Relaxed point defects in Sr2MgN2 (I4/mmm)

Each is one defect in a periodic cell, named by the atoms that it adds and removes. Nearby atoms may have rearranged, and its site needn't be the most stable one. Unless it was free, the lattice is the bulk crystal's, which may come from another functional.

One N vacancy (Mg12N23Sr24), relaxed in r2SCAN:
59
Lattice="7.6717 -7.6717 0 -1.9179 -9.5896 -6.8399 -3.8359 26.851 0" pbc="T T T"
Mg 1.843 -9.59 -6.819
Mg -1.918 -5.829 -6.819
Mg 1.939 -5.733 -6.827
Mg -1.939 5.733 -6.827
Mg 1.918 5.829 -6.819
Mg -1.843 9.59 -6.819
Mg -1.918 13.425 -6.831
N 1.914 -5.758 -4.856
N -1.944 -1.944 -4.881
N 1.926 -1.926 -4.884
N -1.926 1.926 -4.884
N 1.944 1.944 -4.881
N -1.914 5.758 -4.856
N -1.918 13.425 -4.858
N 5.748 -13.489 -4.846
N 1.854 -9.596 -4.846
N 1.924 5.818 -4.846
N -1.854 9.596 -4.846
Sr 3.854 -11.489 -4.563
Sr 3.855 -7.669 -4.569
Sr 0.003 -3.817 -4.569
Sr 3.836 -3.836 -4.565
Sr 0 0 -4.617
Sr 3.817 -0.003 -4.569
Sr -0.003 3.817 -4.569
Sr 3.817 3.817 -4.563
Sr 0.128 -7.544 -4.545
Sr -0.128 7.544 -4.545
Sr -0.12 11.628 -4.545
Sr -3.715 15.223 -4.545
Sr 5.763 -5.763 -2.264
Sr 1.909 -1.909 -2.264
Sr 1.915 1.915 -2.256
Sr 1.921 17.264 -2.256
Sr 5.724 -1.948 -2.21
Sr 1.905 5.752 -2.237
Sr -1.92 9.577 -2.237
Sr -1.918 13.425 -2.206
Sr 1.931 13.427 -2.237
Sr -1.916 17.274 -2.237
Sr -1.888 21.127 -2.21
N 0 0 -2.067
Sr 1.918 9.59 -2.137
N 3.851 3.851 -1.952
N 0.031 7.703 -1.971
N 3.811 7.697 -1.975
N 0.025 11.482 -1.975
N 3.805 11.476 -1.971
N -0.015 15.328 -1.952
N 3.836 -3.836 -1.95
N 3.841 -0.004 -1.948
N -0.004 3.841 -1.948
N -0.005 19.183 -1.948
N -3.832 23.01 -1.948
Mg 0 0 -0.116
Mg 3.86 7.648 -0.006
Mg -0.021 7.651 -0.004
Mg -0.024 11.531 -0.006
Mg 3.857 11.528 -0.004
